Relaxed structures: P42/mnm CrO2(110) on F-43m ZnTe(110)

3 cells of CrO2(110) on 2 of ZnTe(110), with [1-10] along [001]; the film is strained by −1.6% and −2.3% in the plane and +2.1% along its normal. The learned potential PET-MAD placed the film on the substrate, for up to three pairs of terminations. DFT then relaxed up to 6 Å on each side of the interface, with the rest of the substrate held and the rest of the film rigid, and the same atoms of each slab alone.

The interface (24 Cr, 48 O, 18 Te and 18 Zn atoms), relaxed in r2SCAN+rVV10:
108
Lattice="0 6.0853 0 -8.606 0 0 0 0 44.8" pbc="T T F"
Te -6.458 4.4 6.921
Te -2.155 4.4 6.921
Zn -4.308 5.62 7.649
Zn -0.005 5.62 7.649
Zn -6.456 3.059 9.181
Zn -2.153 3.059 9.181
Te -4.306 1.528 9.286
Te -0.003 1.528 9.286
Te -6.454 4.547 11.39
Te -2.151 4.547 11.39
Zn -4.302 6.075 11.433
Zn 0.001 6.075 11.433
Te -4.303 1.521 13.556
Te 0 1.521 13.556
Zn -6.455 3.043 13.556
Zn -2.151 3.043 13.556
Zn -4.303 0 15.707
Zn 0 0 15.707
Te -6.455 4.564 15.707
Te -2.151 4.564 15.707
Te -4.303 1.521 17.859
Te 0 1.521 17.859
Zn -6.455 3.043 17.859
Zn -2.151 3.043 17.859
Te -2.151 4.526 20.035
Te -6.454 4.602 19.968
Zn -4.266 6.082 20.018
Zn -0.036 6.082 20.018
Te -4.291 1.541 22.129
Te -0.011 1.541 22.129
Zn -6.454 3.005 22.059
Zn -2.151 3.076 22.304
Te -6.454 4.429 24.202
Zn -8.451 0.058 24.3
Zn -4.454 0.056 24.3
Te -2.149 4.733 24.315
O -7.927 1.132 25.823
O -4.974 1.132 25.823
O -2.148 1.226 25.912
Cr -6.45 1.191 27.045
O -3.611 3.063 27.035
O -0.684 3.063 27.035
Cr -3.563 1.206 27.075
Cr -0.732 1.206 27.075
O -6.45 3.043 27.075
O -6.45 5.42 27.149
O -3.61 5.426 27.123
O -0.685 5.426 27.122
Cr -2.147 4.24 27.159
Cr -7.878 4.23 27.305
Cr -5.022 4.23 27.306
O -7.88 1.22 28.343
O -5.021 1.22 28.343
O -2.147 1.215 28.367
O -2.147 4.201 29.024
O -7.893 4.196 29.059
O -5.008 4.196 29.059
Cr -7.883 1.177 30.228
Cr -5.018 1.177 30.228
O -6.45 6.054 30.242
Cr -2.147 1.177 30.26
O -6.45 2.38 30.269
O -3.583 2.377 30.276
O -0.712 2.377 30.276
Cr -6.45 4.214 30.332
Cr -3.563 4.216 30.297
Cr -0.731 4.216 30.296
O -3.583 6.057 30.251
O -0.712 6.057 30.251
O -7.885 4.219 31.501
O -5.016 4.219 31.501
O -2.147 4.219 31.501
O -7.885 1.176 32.171
O -5.016 1.176 32.171
O -2.147 1.176 32.171
Cr -6.45 1.176 33.428
Cr -3.582 1.176 33.428
Cr -0.713 1.176 33.428
O -6.45 3.018 33.428
O -3.582 3.018 33.428
O -0.713 3.018 33.428
Cr -7.885 4.219 33.428
Cr -5.016 4.219 33.428
Cr -2.147 4.219 33.428
O -6.45 5.42 33.428
O -3.582 5.42 33.428
O -0.713 5.42 33.428
O -7.885 1.176 34.684
O -5.016 1.176 34.684
O -2.147 1.176 34.684
O -7.885 4.219 35.354
O -5.016 4.219 35.354
O -2.147 4.219 35.354
Cr -7.885 1.176 36.61
Cr -5.016 1.176 36.61
Cr -2.147 1.176 36.61
O -6.45 2.377 36.61
O -3.582 2.377 36.61
O -0.713 2.377 36.61
Cr -6.45 4.219 36.61
Cr -3.582 4.219 36.61
Cr -0.713 4.219 36.61
O -6.45 6.06 36.61
O -3.582 6.06 36.61
O -0.713 6.06 36.61
O -7.885 4.219 37.866
O -5.016 4.219 37.866
O -2.147 4.219 37.866

The strained slab of P42/mnm CrO2(110) alone (24 Cr and 48 O atoms), relaxed in r2SCAN+rVV10:
72
Lattice="0 6.0853 0 -8.606 0 0 0 0 25.6" pbc="T T F"
O -7.89 1.16 6.901
O -5.014 1.161 6.9
O -2.151 1.161 6.896
Cr -3.587 1.16 7.936
Cr -0.717 1.16 7.941
Cr -6.456 1.16 7.954
O -6.449 3.036 7.99
O -3.579 3.037 7.986
O -0.713 3.037 7.987
O -6.449 5.369 7.991
O -3.579 5.369 7.986
O -0.713 5.369 7.987
Cr -7.882 4.203 8.255
Cr -5.013 4.203 8.254
Cr -2.145 4.203 8.255
O -7.885 1.159 9.31
O -5.009 1.16 9.311
O -2.146 1.16 9.309
O -7.884 4.203 10.007
O -5.014 4.203 10.006
O -2.146 4.203 10.006
Cr -7.884 1.16 11.186
Cr -5.014 1.16 11.183
Cr -2.146 1.16 11.181
O -6.449 2.364 11.22
O -3.581 2.365 11.221
O -0.713 2.365 11.221
O -6.449 6.042 11.219
O -3.581 6.041 11.22
O -0.713 6.041 11.22
Cr -6.449 4.203 11.286
Cr -3.581 4.203 11.287
Cr -0.712 4.203 11.287
O -7.884 4.203 12.465
O -5.015 4.203 12.465
O -2.146 4.203 12.465
O -7.884 1.16 13.135
O -5.015 1.16 13.135
O -2.146 1.16 13.135
Cr -6.449 1.16 14.391
Cr -3.58 1.16 14.391
Cr -0.712 1.16 14.391
O -6.449 3.002 14.391
O -3.58 3.002 14.391
O -0.712 3.002 14.391
Cr -7.884 4.203 14.391
Cr -5.015 4.203 14.391
Cr -2.146 4.203 14.391
O -6.449 5.404 14.391
O -3.58 5.404 14.391
O -0.712 5.404 14.391
O -7.884 1.16 15.648
O -5.015 1.16 15.648
O -2.146 1.16 15.648
O -7.884 4.203 16.318
O -5.015 4.203 16.318
O -2.146 4.203 16.318
Cr -7.884 1.16 17.574
Cr -5.015 1.16 17.574
Cr -2.146 1.16 17.574
O -6.449 2.361 17.574
O -3.58 2.361 17.574
O -0.712 2.361 17.574
Cr -6.449 4.203 17.574
Cr -3.58 4.203 17.574
Cr -0.712 4.203 17.574
O -6.449 6.044 17.574
O -3.58 6.044 17.574
O -0.712 6.044 17.574
O -7.884 4.203 18.83
O -5.015 4.203 18.83
O -2.146 4.203 18.83
